Relaxed crystal structures

LiNi4O5 (C2/m), relaxed in r2SCAN+U:
{"group": "C2/m", "cell": {"a": 9.702, "b": 2.898, "c": 7.188, "beta": 118.65}, "sites": [["Li", "2a", 0, 0, 0], ["Ni", "4i", 0.2038, 0, 0.8046], ["Ni", "4i", 0.4033, 0, 0.6057], ["O", "2c", 0, 0, 0.5], ["O", "4i", 0.206, 0, 0.3043], ["O", "4i", 0.3941, 0, 0.1095]]}

NaNi4O5 (R-3m), relaxed in r2SCAN:
{"group": "R-3m", "cell": {"a": 2.954, "c": 37.135}, "sites": [["Na", "3a", 0, 0, 0], ["Ni", "6c", 0, 0, 0.4021], ["Ni", "6c", 0, 0, 0.1989], ["O", "6c", 0, 0, 0.2905], ["O", "6c", 0, 0, 0.1025], ["O", "3b", 0, 0, 0.5]]}

NiRh3O6 (R3), relaxed in r2SCAN:
{"group": "R3", "cell": {"a": 5.101, "c": 13.681}, "sites": [["Ni", "3a", 0, 0, 0.348], ["Rh", "3a", 0, 0, 0.1489], ["Rh", "3a", 0, 0, 0.6456], ["Rh", "3a", 0, 0, 0.8412], ["O", "9b", 0.307, 0.0026, 0.2444], ["O", "9b", 0.6957, 0.0013, 0.7443]]}

NaNi4O5 (C2/m), relaxed in r2SCAN:
{"group": "C2/m", "cell": {"a": 9.883, "b": 2.921, "c": 7.32, "beta": 119.46}, "sites": [["Na", "2a", 0, 0, 0], ["Ni", "4i", 0.2035, 0, 0.7977], ["Ni", "4i", 0.4053, 0, 0.6044], ["O", "2c", 0, 0, 0.5], ["O", "4i", 0.214, 0, 0.3156], ["O", "4i", 0.3873, 0, 0.1218]]}

NaNi4O5 (P-1), relaxed in r2SCAN:
{"group": "P-1", "cell": {"a": 5.14, "b": 5.891, "c": 6.708, "alpha": 103, "beta": 74.35, "gamma": 107.01}, "sites": [["Na", "2i", 0.1009, 0.852, 0.8007], ["Ni", "2i", 0.7029, 0.4515, 0.5968], ["Ni", "2i", 0.3052, 0.0495, 0.3999], ["Ni", "2i", 0.8976, 0.648, 0.1984], ["Ni", "2i", 0.4937, 0.2484, 0.0034], ["O", "2i", 0.4249, 0.6385, 0.6934], ["O", "2i", 0.996, 0.7288, 0.4802], ["O", "2i", 0.4186, 0.1706, 0.685], ["O", "2i", 0.7738, 0.5378, 0.9181], ["O", "2i", 0.7636, 0.0524, 0.8896]]}

LiNi4O5 (C2/m), relaxed in r2SCAN:
{"group": "C2/m", "cell": {"a": 20.832, "b": 2.886, "c": 5.88, "beta": 98.13}, "sites": [["Li", "4i", 0.6, 0, 0.8012], ["Ni", "2a", 0, 0, 0], ["Ni", "2c", 0, 0, 0.5], ["Ni", "4i", 0.5994, 0, 0.2994], ["Ni", "4i", 0.1995, 0, 0.097], ["Ni", "4i", 0.1985, 0, 0.6024], ["O", "4i", 0.5016, 0, 0.7503], ["O", "4i", 0.0995, 0, 0.0807], ["O", "4i", 0.1, 0, 0.5185], ["O", "4i", 0.6998, 0, 0.8503], ["O", "4i", 0.7014, 0, 0.351]]}
